Relaxed point defects in InGeS3 (P-31m)

Each is one defect in a periodic cell, named by the atoms that it adds and removes. Nearby atoms may have rearranged, and its site needn't be the most stable one. Unless it was free, the lattice is the bulk crystal's, which may come from another functional.

One S vacancy (Ge12In12S35), relaxed in r2SCAN+rVV10:
59
Lattice="-9.4464 -5.4539 0 9.4464 -5.4539 0 -18.8928 0 13.0969" pbc="T T T"
In -3.085 -9.134 0.017
In -3.085 -1.774 0.017
In -0.042 -7.288 0.052
In -0.042 -3.62 0.052
Ge -3.232 -5.454 1.108
Ge 3.147 -5.454 1.134
S 2.085 -7.355 1.633
S -4.392 -7.29 1.606
S -4.392 -3.618 1.606
S 2.085 -3.552 1.633
S -1.151 -9.01 1.68
Ge -9.193 -5.454 1.746
S -1.084 -5.454 1.695
S 5.286 -5.454 1.691
S -1.151 -1.897 1.68
S -2.083 -7.325 4.846
S -11.613 -5.454 4.848
S -5.331 -5.454 4.848
S -2.083 -3.583 4.846
S -5.227 -9.035 4.854
S -8.373 -7.333 4.863
S 0.977 -5.454 4.853
S -8.373 -3.575 4.863
S -5.227 -1.873 4.854
Ge -15.754 -5.454 5.379
Ge -9.452 -5.454 5.378
Ge -3.166 -5.454 5.367
In -9.459 -9.089 6.546
In -12.599 -7.273 6.534
In -6.31 -7.274 6.548
In -12.599 -3.634 6.534
In -6.31 -3.634 6.548
In -9.459 -1.819 6.546
Ge -15.75 -5.454 7.714
Ge -9.458 -5.454 7.716
Ge -3.161 -5.454 7.701
S -13.685 -9.035 8.228
S -16.833 -7.324 8.243
S -10.537 -7.328 8.235
S -19.893 -5.454 8.228
S -13.581 -5.454 8.224
S -7.295 -5.454 8.236
S -16.833 -3.584 8.243
S -10.537 -3.579 8.235
S -13.685 -1.873 8.228
S -14.562 -7.227 11.288
S -24.206 -5.454 11.319
S -14.562 -3.681 11.288
S -20.972 -7.333 11.381
S -17.94 -5.454 11.417
S -20.972 -3.574 11.381
S -17.811 -9.07 11.523
S -11.424 -5.454 11.53
S -17.811 -1.837 11.523
Ge -22.034 -5.454 11.87
Ge -15.771 -5.454 11.889
Ge -9.344 -5.454 12.415
In -15.631 -8.921 12.83
In -15.631 -1.986 12.83
